Relaxed crystal structures

La2Pt8B (Amm2), relaxed in r2SCAN:
{"group": "Amm2", "cell": {"a": 4.257, "b": 17.209, "c": 5.391}, "sites": [["La", "4d", 0, 0.1199, 0], ["Pt", "2a", 0, 0, 0.4625], ["Pt", "2b", 0.5, 0, 0.8762], ["Pt", "4d", 0, 0.1975, 0.4994], ["Pt", "4e", 0.5, 0.1034, 0.4751], ["Pt", "4e", 0.5, 0.2506, 0.2485], ["B", "2b", 0.5, 0, 0.2659]]}

Ca2LaPt2 (P21/m), relaxed in r2SCAN:
{"group": "P2_1/m", "cell": {"a": 5.762, "b": 4.421, "c": 11.17, "beta": 101.51}, "sites": [["Ca", "2e", 0.0498, 0.25, 0.2853], ["Ca", "2e", 0.7123, 0.25, 0.9624], ["La", "2e", 0.4085, 0.25, 0.6282], ["Pt", "2e", 0.503, 0.25, 0.1879], ["Pt", "2e", 0.8558, 0.25, 0.5294]]}

Ca2LaPt2 (R-3), relaxed in r2SCAN:
{"group": "R-3", "cell": {"a": 8.835, "c": 17.556}, "sites": [["La", "3a", 0, 0, 0], ["La", "6c", 0, 0, 0.201], ["Ca", "18f", 0.3262, 0.41, 0.0731], ["Pt", "18f", 0.3099, 0.0529, 0.0982]]}

CaLaPt (Pnma), relaxed in r2SCAN:
{"group": "Pnma", "cell": {"a": 7.592, "b": 4.53, "c": 9.735}, "sites": [["La", "4c", 0.0047, 0.25, 0.6643], ["Ca", "4c", 0.1375, 0.25, 0.0735], ["Pt", "4c", 0.2325, 0.25, 0.4009]]}

La2Pt (P4/mmm), relaxed in r2SCAN:
{"group": "P4/mmm", "cell": {"a": 4.208, "c": 5.825}, "sites": [["La", "1a", 0, 0, 0], ["La", "1d", 0.5, 0.5, 0.5], ["Pt", "1b", 0, 0, 0.5]]}
